Relaxed structures from a DFT study of the reaction SiH2* → SiH* + H* (decomposition of an adsorbed fragment; the group's H moves to a surface Si atom that is two bonds from its site) bridging the two atoms of one dimer (Si and Si) on otherwise clean Si(001)-2×1, with one Ge atom in the nearest like top site that isn't bonded to the site

They can include metastable forms and reference structures, such as a clean host or a free molecule. Learned potentials proposed many of the starting structures, and made any amorphous part.

A slab (GeH34Si112), relaxed in r2SCAN+rVV10 with the first 64 atoms held:
147
Lattice="15.3748 0 0 0 15.3748 0 0 0 25" pbc="T T F"
H 1.922 0.789 6
H 5.766 0.789 6
H 9.609 0.789 6
H 13.453 0.789 6
H 1.922 3.055 6
H 5.766 3.055 6
H 9.609 3.055 6
H 13.453 3.055 6
H 1.922 4.633 6
H 5.766 4.633 6
H 9.609 4.633 6
H 13.453 4.633 6
H 1.922 6.899 6
H 5.766 6.899 6
H 9.609 6.899 6
H 13.453 6.899 6
H 1.922 8.476 6
H 5.766 8.476 6
H 9.609 8.476 6
H 13.453 8.476 6
H 1.922 10.742 6
H 5.766 10.742 6
H 9.609 10.742 6
H 13.453 10.742 6
H 1.922 12.32 6
H 5.766 12.32 6
H 9.609 12.32 6
H 13.453 12.32 6
H 1.922 14.586 6
H 5.766 14.586 6
H 9.609 14.586 6
H 13.453 14.586 6
Si 1.922 1.922 6.968
Si 5.766 1.922 6.968
Si 9.609 1.922 6.968
Si 13.453 1.922 6.968
Si 1.922 5.766 6.968
Si 5.766 5.766 6.968
Si 9.609 5.766 6.968
Si 13.453 5.766 6.968
Si 1.922 9.609 6.968
Si 5.766 9.609 6.968
Si 9.609 9.609 6.968
Si 13.453 9.609 6.968
Si 1.922 13.453 6.968
Si 5.766 13.453 6.968
Si 9.609 13.453 6.968
Si 13.453 13.453 6.968
Si 0 1.922 8.327
Si 3.844 1.922 8.327
Si 7.687 1.922 8.327
Si 11.531 1.922 8.327
Si 0 5.766 8.327
Si 3.844 5.766 8.327
Si 7.687 5.766 8.327
Si 11.531 5.766 8.327
Si 0 9.609 8.327
Si 3.844 9.609 8.327
Si 7.687 9.609 8.327
Si 11.531 9.609 8.327
Si 0 13.453 8.327
Si 3.844 13.453 8.327
Si 7.687 13.453 8.327
Si 11.531 13.453 8.327
Si 3.861 -0.001 9.686
Si 7.626 0.001 9.684
Si 11.547 0 9.686
Si 15.312 0 9.68
Si 3.905 3.841 9.679
Si 7.67 3.84 9.681
Si 11.589 3.843 9.685
Si 15.355 3.843 9.684
Si 3.861 7.688 9.686
Si 7.638 7.687 9.688
Si 11.551 7.687 9.688
Si 15.308 7.688 9.684
Si 3.902 11.533 9.678
Si 7.669 11.534 9.68
Si 11.592 11.532 9.682
Si 15.356 11.532 9.684
Si 1.891 -0.001 10.94
Si 9.58 0.001 10.948
Si 1.951 3.844 10.938
Si 9.631 3.842 10.945
Si 1.89 7.688 10.941
Si 1.951 11.532 10.939
Si 9.633 11.532 10.938
Si 9.591 7.684 10.958
Si 13.427 0 11.139
Si 5.792 3.834 11.132
Si 13.479 3.845 11.142
Si 5.745 7.689 11.136
Si 5.789 11.54 11.129
Si 13.48 11.531 11.14
Si 5.74 15.372 11.143
Si 13.426 7.688 11.15
Si 1.925 1.922 12.264
Si 9.617 1.922 12.277
Si 1.92 5.765 12.266
Si 9.642 5.754 12.273
Si 1.92 9.611 12.267
Si 9.643 9.618 12.263
Si 1.923 13.452 12.267
Si 9.614 13.45 12.268
Si 13.458 1.921 12.548
Si 5.749 5.758 12.531
Si 5.75 9.622 12.533
Si 13.458 13.454 12.546
Si 5.767 1.917 12.552
Si 13.447 5.759 12.557
Si 13.446 9.618 12.557
Si 5.768 13.45 12.553
Si 0.112 1.816 13.801
Si 7.795 1.769 13.802
Si 3.739 2.029 13.801
Si 11.439 2.032 13.814
Si 3.736 5.657 13.799
Si 11.416 5.665 13.807
Si 7.785 5.793 13.755
Si 0.105 5.869 13.802
Si 0.103 9.504 13.802
Si 7.793 9.612 13.756
Si 3.734 9.723 13.803
Si 11.411 9.709 13.799
Si 3.738 13.345 13.804
Si 11.433 13.356 13.801
Si 0.108 13.559 13.803
Si 7.799 13.564 13.809
Si 2.853 0 14.536
Si 10.544 0.006 14.535
Si 1.002 3.845 14.536
Si 2.857 7.689 14.533
Si 0.992 11.53 14.538
Ge 8.715 3.792 14.639
Si 8.741 11.578 14.551
Si 8.453 7.7 14.919
Si 10.89 7.689 14.885
Si 0.63 0.001 15.259
Si 3.228 3.843 15.263
Si 11.013 3.846 15.299
Si 0.634 7.686 15.255
Si 3.216 11.534 15.267
Si 10.956 11.538 15.26
Si 8.321 15.36 15.27
Si 9.697 7.693 16.879
H 9.657 6.456 17.696
H 9.668 8.926 17.703

A slab (GeH34Si112), relaxed in r2SCAN+rVV10 with the first 64 atoms held:
147
Lattice="15.3748 0 0 0 15.3748 0 0 0 25" pbc="T T F"
H 1.922 0.789 6
H 5.766 0.789 6
H 9.609 0.789 6
H 13.453 0.789 6
H 1.922 3.055 6
H 5.766 3.055 6
H 9.609 3.055 6
H 13.453 3.055 6
H 1.922 4.633 6
H 5.766 4.633 6
H 9.609 4.633 6
H 13.453 4.633 6
H 1.922 6.899 6
H 5.766 6.899 6
H 9.609 6.899 6
H 13.453 6.899 6
H 1.922 8.476 6
H 5.766 8.476 6
H 9.609 8.476 6
H 13.453 8.476 6
H 1.922 10.742 6
H 5.766 10.742 6
H 9.609 10.742 6
H 13.453 10.742 6
H 1.922 12.32 6
H 5.766 12.32 6
H 9.609 12.32 6
H 13.453 12.32 6
H 1.922 14.586 6
H 5.766 14.586 6
H 9.609 14.586 6
H 13.453 14.586 6
Si 1.922 1.922 6.968
Si 5.766 1.922 6.968
Si 9.609 1.922 6.968
Si 13.453 1.922 6.968
Si 1.922 5.766 6.968
Si 5.766 5.766 6.968
Si 9.609 5.766 6.968
Si 13.453 5.766 6.968
Si 1.922 9.609 6.968
Si 5.766 9.609 6.968
Si 9.609 9.609 6.968
Si 13.453 9.609 6.968
Si 1.922 13.453 6.968
Si 5.766 13.453 6.968
Si 9.609 13.453 6.968
Si 13.453 13.453 6.968
Si 0 1.922 8.327
Si 3.844 1.922 8.327
Si 7.687 1.922 8.327
Si 11.531 1.922 8.327
Si 0 5.766 8.327
Si 3.844 5.766 8.327
Si 7.687 5.766 8.327
Si 11.531 5.766 8.327
Si 0 9.609 8.327
Si 3.844 9.609 8.327
Si 7.687 9.609 8.327
Si 11.531 9.609 8.327
Si 0 13.453 8.327
Si 3.844 13.453 8.327
Si 7.687 13.453 8.327
Si 11.531 13.453 8.327
Si 3.905 -0.001 9.68
Si 7.674 0.002 9.689
Si 11.592 0.001 9.686
Si 15.356 0 9.687
Si 3.863 3.843 9.684
Si 7.627 3.842 9.683
Si 11.55 3.841 9.68
Si 15.316 3.842 9.676
Si 3.909 7.688 9.684
Si 7.669 7.686 9.689
Si 11.58 7.686 9.689
Si 15.357 7.688 9.686
Si 3.861 11.532 9.684
Si 7.627 11.532 9.683
Si 11.549 11.534 9.681
Si 15.314 11.533 9.678
Si 1.952 0 10.941
Si 1.893 3.843 10.938
Si 9.587 3.843 10.937
Si 1.953 7.687 10.94
Si 1.891 11.531 10.94
Si 9.585 11.534 10.94
Si 9.642 0.01 10.955
Si 9.629 7.681 10.963
Si 13.479 -0.001 11.144
Si 5.738 3.845 11.141
Si 13.431 3.834 11.127
Si 5.792 7.687 11.149
Si 13.473 7.689 11.137
Si 5.737 11.529 11.14
Si 13.427 11.541 11.131
Si 5.79 15.373 11.137
Si 1.921 1.923 12.266
Si 9.598 1.937 12.283
Si 9.568 5.746 12.274
Si 1.923 5.764 12.265
Si 1.922 9.609 12.267
Si 9.575 9.618 12.266
Si 1.919 13.452 12.267
Si 9.602 13.455 12.272
Si 5.76 1.917 12.542
Si 13.453 1.924 12.549
Si 13.471 5.754 12.528
Si 13.466 9.621 12.534
Si 5.76 13.454 12.546
Si 5.771 5.759 12.555
Si 5.77 9.616 12.556
Si 13.447 13.452 12.555
Si 3.735 1.817 13.801
Si 11.43 1.815 13.812
Si 0.105 2.03 13.801
Si 7.775 2.018 13.81
Si 0.109 5.652 13.8
Si 7.797 5.664 13.808
Si 11.434 5.757 13.755
Si 3.739 5.872 13.8
Si 3.738 9.502 13.802
Si 11.425 9.605 13.76
Si 0.107 9.719 13.802
Si 7.806 9.706 13.799
Si 0.103 13.344 13.803
Si 7.783 13.35 13.806
Si 3.734 13.559 13.803
Si 11.418 13.575 13.811
Si 0.988 0 14.531
Si 8.67 0 14.53
Si 2.85 3.846 14.538
Si 0.986 7.686 14.533
Si 2.85 11.53 14.535
Si 10.497 3.795 14.578
Si 10.482 11.58 14.554
Si 8.325 7.684 14.879
Si 10.761 7.679 14.909
Si 3.21 0.002 15.257
Si 10.896 0.007 15.269
Si 0.623 3.841 15.267
Si 3.21 7.687 15.259
Si 0.627 11.532 15.261
Si 8.268 11.533 15.258
Ge 8.213 3.836 15.41
Si 9.521 7.679 16.872
H 9.558 6.44 17.687
H 9.567 8.909 17.7

A slab (GeH34Si112), relaxed in r2SCAN+rVV10 with the first 64 atoms held:
147
Lattice="15.3748 0 0 0 15.3748 0 0 0 25" pbc="T T F"
H 1.922 0.789 6
H 5.766 0.789 6
H 9.609 0.789 6
H 13.453 0.789 6
H 1.922 3.055 6
H 5.766 3.055 6
H 9.609 3.055 6
H 13.453 3.055 6
H 1.922 4.633 6
H 5.766 4.633 6
H 9.609 4.633 6
H 13.453 4.633 6
H 1.922 6.899 6
H 5.766 6.899 6
H 9.609 6.899 6
H 13.453 6.899 6
H 1.922 8.476 6
H 5.766 8.476 6
H 9.609 8.476 6
H 13.453 8.476 6
H 1.922 10.742 6
H 5.766 10.742 6
H 9.609 10.742 6
H 13.453 10.742 6
H 1.922 12.32 6
H 5.766 12.32 6
H 9.609 12.32 6
H 13.453 12.32 6
H 1.922 14.586 6
H 5.766 14.586 6
H 9.609 14.586 6
H 13.453 14.586 6
Si 1.922 1.922 6.968
Si 5.766 1.922 6.968
Si 9.609 1.922 6.968
Si 13.453 1.922 6.968
Si 1.922 5.766 6.968
Si 5.766 5.766 6.968
Si 9.609 5.766 6.968
Si 13.453 5.766 6.968
Si 1.922 9.609 6.968
Si 5.766 9.609 6.968
Si 9.609 9.609 6.968
Si 13.453 9.609 6.968
Si 1.922 13.453 6.968
Si 5.766 13.453 6.968
Si 9.609 13.453 6.968
Si 13.453 13.453 6.968
Si 0 1.922 8.327
Si 3.844 1.922 8.327
Si 7.687 1.922 8.327
Si 11.531 1.922 8.327
Si 0 5.766 8.327
Si 3.844 5.766 8.327
Si 7.687 5.766 8.327
Si 11.531 5.766 8.327
Si 0 9.609 8.327
Si 3.844 9.609 8.327
Si 7.687 9.609 8.327
Si 11.531 9.609 8.327
Si 0 13.453 8.327
Si 3.844 13.453 8.327
Si 7.687 13.453 8.327
Si 11.531 13.453 8.327
Si 15.355 0.003 9.683
Si 3.858 3.841 9.684
Si 11.543 3.849 9.695
Si 7.64 3.851 9.698
Si 15.3 3.851 9.691
Si 3.903 7.681 9.674
Si 7.677 7.676 9.685
Si 11.6 7.673 9.675
Si 15.365 7.68 9.679
Si 3.853 11.542 9.673
Si 7.62 11.539 9.666
Si 11.566 11.546 9.666
Si 15.322 11.538 9.672
Si 3.917 15.366 9.694
Si 7.671 15.37 9.701
Si 11.562 15.365 9.71
Si 1.952 0.002 10.938
Si 1.886 3.843 10.94
Si 9.652 7.635 10.936
Si 1.955 7.685 10.939
Si 1.894 11.532 10.939
Si 9.588 11.578 10.885
Si 9.593 3.866 10.985
Si 9.605 15.347 11.017
Si 13.476 0.017 11.137
Si 5.736 3.826 11.138
Si 5.785 7.665 11.122
Si 13.49 7.673 11.126
Si 5.728 11.556 11.111
Si 13.444 11.552 11.12
Si 13.409 3.871 11.166
Si 5.807 15.346 11.174
Si 9.667 9.629 12.092
Si 1.918 1.922 12.269
Si 9.587 1.932 12.293
Si 1.911 5.764 12.266
Si 1.935 9.609 12.264
Si 1.932 13.455 12.264
Si 9.589 5.774 12.377
Si 9.592 13.396 12.36
Si 5.75 5.743 12.546
Si 5.727 9.627 12.457
Si 13.507 9.607 12.48
Si 13.465 13.475 12.536
Si 5.764 1.905 12.555
Si 13.449 1.94 12.553
Si 13.423 5.799 12.606
Si 5.8 13.411 12.613
Si 7.83 9.598 13.486
Si 11.447 9.658 13.595
Si 3.734 1.815 13.804
Si 11.415 1.895 13.8
Si 0.102 2.034 13.807
Si 7.778 1.984 13.824
Si 7.746 5.609 13.838
Si 0.104 5.663 13.813
Si 3.727 5.869 13.796
Si 3.754 9.507 13.795
Si 0.117 9.717 13.791
Si 0.113 13.349 13.793
Si 11.445 13.549 13.79
Si 3.74 13.556 13.807
Si 11.409 5.913 13.971
Si 7.801 13.243 13.999
Si 0.995 0.002 14.533
Si 2.849 3.842 14.542
Si 1.004 7.692 14.533
Si 2.851 11.529 14.531
Si 10.483 3.882 14.622
Si 8.691 15.333 14.557
Si 8.227 7.711 14.75
Si 10.995 11.538 14.885
Si 10.606 7.964 14.969
Si 8.657 11.143 15.054
Si 10.907 0.028 15.18
Si 3.216 -0.001 15.263
Si 0.624 3.845 15.267
Si 3.228 7.691 15.251
Si 0.627 11.531 15.254
Ge 8.201 3.798 15.437
H 11.564 11.393 16.26
Si 9.001 9.066 16.472
H 9.005 8.917 17.961

A slab (GeH34Si112), relaxed in r2SCAN+rVV10 with the first 64 atoms held:
147
Lattice="15.3748 0 0 0 15.3748 0 0 0 25" pbc="T T F"
H 1.922 0.789 6
H 5.766 0.789 6
H 9.609 0.789 6
H 13.453 0.789 6
H 1.922 3.055 6
H 5.766 3.055 6
H 9.609 3.055 6
H 13.453 3.055 6
H 1.922 4.633 6
H 5.766 4.633 6
H 9.609 4.633 6
H 13.453 4.633 6
H 1.922 6.899 6
H 5.766 6.899 6
H 9.609 6.899 6
H 13.453 6.899 6
H 1.922 8.476 6
H 5.766 8.476 6
H 9.609 8.476 6
H 13.453 8.476 6
H 1.922 10.742 6
H 5.766 10.742 6
H 9.609 10.742 6
H 13.453 10.742 6
H 1.922 12.32 6
H 5.766 12.32 6
H 9.609 12.32 6
H 13.453 12.32 6
H 1.922 14.586 6
H 5.766 14.586 6
H 9.609 14.586 6
H 13.453 14.586 6
Si 1.922 1.922 6.968
Si 5.766 1.922 6.968
Si 9.609 1.922 6.968
Si 13.453 1.922 6.968
Si 1.922 5.766 6.968
Si 5.766 5.766 6.968
Si 9.609 5.766 6.968
Si 13.453 5.766 6.968
Si 1.922 9.609 6.968
Si 5.766 9.609 6.968
Si 9.609 9.609 6.968
Si 13.453 9.609 6.968
Si 1.922 13.453 6.968
Si 5.766 13.453 6.968
Si 9.609 13.453 6.968
Si 13.453 13.453 6.968
Si 0 1.922 8.327
Si 3.844 1.922 8.327
Si 7.687 1.922 8.327
Si 11.531 1.922 8.327
Si 0 5.766 8.327
Si 3.844 5.766 8.327
Si 7.687 5.766 8.327
Si 11.531 5.766 8.327
Si 0 9.609 8.327
Si 3.844 9.609 8.327
Si 7.687 9.609 8.327
Si 11.531 9.609 8.327
Si 0 13.453 8.327
Si 3.844 13.453 8.327
Si 7.687 13.453 8.327
Si 11.531 13.453 8.327
Si 3.896 0.002 9.672
Si 7.669 0 9.688
Si 11.581 -0.001 9.692
Si 15.351 0 9.686
Si 3.865 3.844 9.687
Si 7.627 3.847 9.685
Si 11.546 3.844 9.685
Si 15.318 3.841 9.676
Si 3.907 7.685 9.677
Si 7.676 7.688 9.695
Si 11.573 7.688 9.697
Si 15.361 7.685 9.682
Si 3.863 11.531 9.68
Si 7.636 11.529 9.684
Si 11.558 11.532 9.676
Si 15.32 11.533 9.674
Si 1.947 0.001 10.938
Si 1.894 3.844 10.938
Si 9.581 3.862 10.947
Si 1.955 7.684 10.938
Si 1.896 11.53 10.937
Si 9.601 11.519 10.936
Si 9.629 0.009 10.97
Si 9.63 7.687 10.994
Si 5.777 0.011 11.121
Si 5.741 3.85 11.146
Si 13.433 3.833 11.124
Si 5.786 7.676 11.135
Si 13.48 7.677 11.128
Si 5.739 11.527 11.13
Si 13.438 11.538 11.124
Si 13.473 15.373 11.145
Si 1.919 1.922 12.265
Si 9.589 1.945 12.288
Si 1.929 5.764 12.268
Si 9.575 5.761 12.321
Si 1.927 9.608 12.261
Si 9.598 9.636 12.308
Si 9.614 13.429 12.265
Si 1.916 13.453 12.262
Si 5.76 1.92 12.542
Si 13.454 1.924 12.547
Si 13.478 5.748 12.526
Si 5.751 9.604 12.53
Si 13.489 9.61 12.51
Si 5.728 13.464 12.512
Si 5.785 5.765 12.564
Si 13.454 13.448 12.55
Si 7.749 13.417 13.744
Si 3.734 1.816 13.797
Si 11.425 1.843 13.802
Si 0.106 2.028 13.802
Si 7.765 2.051 13.824
Si 0.115 5.649 13.801
Si 11.466 5.773 13.787
Si 3.747 5.873 13.801
Si 3.737 9.497 13.799
Si 11.487 9.55 13.771
Si 7.764 9.595 13.785
Si 0.117 9.713 13.794
Si 0.106 13.341 13.8
Si 11.42 13.517 13.798
Si 3.725 13.565 13.798
Si 7.794 5.706 13.852
Si 8.677 0.035 14.509
Si 2.855 3.847 14.535
Si 0.992 7.68 14.532
Si 2.851 11.528 14.529
Si 0.988 15.372 14.533
Si 10.506 3.828 14.597
Si 10.722 11.501 14.745
Si 8.33 7.683 15.005
Si 10.887 7.685 15.002
Si 8.358 11.517 14.986
Si 10.892 15.37 15.204
Si 3.212 0.004 15.26
Si 0.631 3.839 15.264
Si 3.215 7.685 15.261
Si 0.628 11.526 15.258
Ge 8.216 3.86 15.436
H 7.902 11.579 16.401
Si 9.605 7.967 16.94
H 9.6 6.488 17.291

A slab (GeH34Si112), relaxed in r2SCAN+rVV10 with the first 64 atoms held:
147
Lattice="15.3748 0 0 0 15.3748 0 0 0 25" pbc="T T F"
H 1.922 0.789 6
H 5.766 0.789 6
H 9.609 0.789 6
H 13.453 0.789 6
H 1.922 3.055 6
H 5.766 3.055 6
H 9.609 3.055 6
H 13.453 3.055 6
H 1.922 4.633 6
H 5.766 4.633 6
H 9.609 4.633 6
H 13.453 4.633 6
H 1.922 6.899 6
H 5.766 6.899 6
H 9.609 6.899 6
H 13.453 6.899 6
H 1.922 8.476 6
H 5.766 8.476 6
H 9.609 8.476 6
H 13.453 8.476 6
H 1.922 10.742 6
H 5.766 10.742 6
H 9.609 10.742 6
H 13.453 10.742 6
H 1.922 12.32 6
H 5.766 12.32 6
H 9.609 12.32 6
H 13.453 12.32 6
H 1.922 14.586 6
H 5.766 14.586 6
H 9.609 14.586 6
H 13.453 14.586 6
Si 1.922 1.922 6.968
Si 5.766 1.922 6.968
Si 9.609 1.922 6.968
Si 13.453 1.922 6.968
Si 1.922 5.766 6.968
Si 5.766 5.766 6.968
Si 9.609 5.766 6.968
Si 13.453 5.766 6.968
Si 1.922 9.609 6.968
Si 5.766 9.609 6.968
Si 9.609 9.609 6.968
Si 13.453 9.609 6.968
Si 1.922 13.453 6.968
Si 5.766 13.453 6.968
Si 9.609 13.453 6.968
Si 13.453 13.453 6.968
Si 0 1.922 8.327
Si 3.844 1.922 8.327
Si 7.687 1.922 8.327
Si 11.531 1.922 8.327
Si 0 5.766 8.327
Si 3.844 5.766 8.327
Si 7.687 5.766 8.327
Si 11.531 5.766 8.327
Si 0 9.609 8.327
Si 3.844 9.609 8.327
Si 7.687 9.609 8.327
Si 11.531 9.609 8.327
Si 0 13.453 8.327
Si 3.844 13.453 8.327
Si 7.687 13.453 8.327
Si 11.531 13.453 8.327
Si 3.901 0.001 9.676
Si 7.674 0.003 9.689
Si 11.582 0 9.692
Si 15.353 0 9.686
Si 3.864 3.842 9.684
Si 7.631 3.847 9.688
Si 11.544 3.845 9.687
Si 15.32 3.84 9.673
Si 3.904 7.686 9.677
Si 7.669 7.685 9.687
Si 11.574 7.687 9.693
Si 15.356 7.687 9.683
Si 3.864 11.532 9.683
Si 7.638 11.53 9.685
Si 11.558 11.532 9.679
Si 15.318 11.533 9.677
Si 1.949 -0.001 10.938
Si 1.894 3.841 10.937
Si 1.952 7.687 10.937
Si 1.895 11.532 10.939
Si 9.6 11.527 10.941
Si 9.631 0.006 10.972
Si 9.583 3.86 10.962
Si 9.622 7.689 10.973
Si 5.785 0.006 11.126
Si 5.739 3.84 11.141
Si 13.436 3.83 11.12
Si 5.786 7.679 11.133
Si 13.475 7.689 11.132
Si 5.744 11.53 11.133
Si 13.437 11.539 11.132
Si 13.475 15.369 11.145
Si 1.919 1.92 12.265
Si 9.598 1.942 12.296
Si 1.926 5.764 12.262
Si 9.574 5.778 12.316
Si 1.924 9.609 12.264
Si 9.61 9.62 12.281
Si 9.638 13.438 12.272
Si 1.919 13.453 12.266
Si 5.764 1.915 12.546
Si 13.457 1.922 12.544
Si 13.485 5.749 12.511
Si 5.769 5.758 12.547
Si 5.759 9.605 12.532
Si 13.469 9.615 12.529
Si 5.749 13.461 12.526
Si 13.448 13.45 12.558
Si 3.736 1.813 13.798
Si 11.439 1.829 13.813
Si 0.106 2.025 13.802
Si 7.772 2.039 13.826
Si 0.114 5.651 13.796
Si 7.772 5.683 13.829
Si 11.476 5.767 13.769
Si 3.741 5.869 13.794
Si 3.741 9.499 13.795
Si 7.789 9.628 13.769
Si 11.443 9.62 13.765
Si 0.11 9.719 13.798
Si 0.105 13.342 13.802
Si 7.782 13.415 13.756
Si 11.417 13.507 13.807
Si 3.735 13.564 13.799
Si 8.71 0.034 14.517
Si 2.852 3.842 14.531
Si 0.989 7.686 14.528
Si 2.859 11.53 14.529
Si 0.989 15.37 14.536
Si 10.516 3.814 14.584
Si 8.322 7.675 14.934
Si 10.817 11.542 14.946
Si 10.869 7.691 14.953
Si 8.428 11.527 15.008
Si 10.922 15.363 15.219
Si 3.213 0.001 15.259
Si 0.629 3.84 15.259
Si 3.213 7.684 15.25
Si 0.637 11.529 15.259
Ge 8.231 3.856 15.418
H 7.877 11.55 16.391
Si 9.586 7.688 16.887
H 9.59 6.182 17.064

A slab (GeH34Si112), relaxed in r2SCAN+rVV10 with the first 64 atoms held:
147
Lattice="15.3748 0 0 0 15.3748 0 0 0 25" pbc="T T F"
H 1.922 0.789 6
H 5.766 0.789 6
H 9.609 0.789 6
H 13.453 0.789 6
H 1.922 3.055 6
H 5.766 3.055 6
H 9.609 3.055 6
H 13.453 3.055 6
H 1.922 4.633 6
H 5.766 4.633 6
H 9.609 4.633 6
H 13.453 4.633 6
H 1.922 6.899 6
H 5.766 6.899 6
H 9.609 6.899 6
H 13.453 6.899 6
H 1.922 8.476 6
H 5.766 8.476 6
H 9.609 8.476 6
H 13.453 8.476 6
H 1.922 10.742 6
H 5.766 10.742 6
H 9.609 10.742 6
H 13.453 10.742 6
H 1.922 12.32 6
H 5.766 12.32 6
H 9.609 12.32 6
H 13.453 12.32 6
H 1.922 14.586 6
H 5.766 14.586 6
H 9.609 14.586 6
H 13.453 14.586 6
Si 1.922 1.922 6.968
Si 5.766 1.922 6.968
Si 9.609 1.922 6.968
Si 13.453 1.922 6.968
Si 1.922 5.766 6.968
Si 5.766 5.766 6.968
Si 9.609 5.766 6.968
Si 13.453 5.766 6.968
Si 1.922 9.609 6.968
Si 5.766 9.609 6.968
Si 9.609 9.609 6.968
Si 13.453 9.609 6.968
Si 1.922 13.453 6.968
Si 5.766 13.453 6.968
Si 9.609 13.453 6.968
Si 13.453 13.453 6.968
Si 0 1.922 8.327
Si 3.844 1.922 8.327
Si 7.687 1.922 8.327
Si 11.531 1.922 8.327
Si 0 5.766 8.327
Si 3.844 5.766 8.327
Si 7.687 5.766 8.327
Si 11.531 5.766 8.327
Si 0 9.609 8.327
Si 3.844 9.609 8.327
Si 7.687 9.609 8.327
Si 11.531 9.609 8.327
Si 0 13.453 8.327
Si 3.844 13.453 8.327
Si 7.687 13.453 8.327
Si 11.531 13.453 8.327
Si 3.907 0.001 9.68
Si 7.675 0 9.689
Si 11.589 0.002 9.688
Si 15.355 0 9.687
Si 3.86 3.842 9.682
Si 7.631 3.846 9.688
Si 11.545 3.843 9.691
Si 15.315 3.841 9.675
Si 3.902 7.69 9.675
Si 7.669 7.688 9.685
Si 11.581 7.687 9.687
Si 15.358 7.688 9.679
Si 3.859 11.535 9.676
Si 7.638 11.524 9.695
Si 11.546 11.523 9.693
Si 15.32 11.535 9.672
Si 1.954 0.004 10.938
Si 1.891 3.842 10.937
Si 1.95 7.687 10.936
Si 1.894 11.537 10.935
Si 9.636 0.008 10.958
Si 9.58 3.822 10.964
Si 9.626 7.659 10.96
Si 9.589 11.503 10.985
Si 5.792 0.013 11.136
Si 13.479 0.009 11.145
Si 5.735 3.839 11.132
Si 13.436 3.829 11.129
Si 5.784 7.695 11.127
Si 13.479 7.684 11.126
Si 5.732 11.551 11.126
Si 13.439 11.552 11.122
Si 1.923 1.923 12.269
Si 9.625 1.915 12.31
Si 1.922 5.765 12.262
Si 9.602 5.751 12.289
Si 9.592 9.547 12.327
Si 1.923 9.613 12.254
Si 9.617 13.447 12.275
Si 1.923 13.457 12.264
Si 5.757 5.769 12.518
Si 13.472 5.756 12.519
Si 5.735 9.632 12.516
Si 13.502 9.626 12.5
Si 5.759 13.468 12.541
Si 13.456 13.46 12.549
Si 5.778 1.926 12.553
Si 13.439 1.923 12.563
Si 3.744 1.82 13.797
Si 11.413 1.891 13.817
Si 0.102 2.034 13.798
Si 7.789 2.055 13.833
Si 0.108 5.653 13.797
Si 7.767 5.684 13.771
Si 11.449 5.691 13.752
Si 3.742 5.874 13.788
Si 3.729 9.513 13.79
Si 11.508 9.605 13.776
Si 0.121 9.726 13.796
Si 7.728 9.729 13.799
Si 0.11 13.353 13.799
Si 7.789 13.401 13.784
Si 3.737 13.572 13.802
Si 11.434 13.59 13.813
Si 0.992 0.01 14.534
Si 8.693 0.045 14.525
Si 2.859 3.847 14.532
Si 0.989 7.686 14.524
Si 2.85 11.544 14.531
Si 10.531 11.578 14.54
Si 8.237 7.691 14.812
Si 10.902 7.649 14.899
Si 10.813 3.823 15.02
Si 10.912 0.038 15.236
Si 3.215 7.692 15.243
Si 8.305 11.562 15.18
Si 3.216 0.01 15.26
Si 0.634 3.844 15.259
Ge 8.331 3.897 15.349
Si 0.627 11.54 15.262
H 11.475 3.872 16.358
Si 9.528 7.767 16.726
H 9.581 9.272 16.878
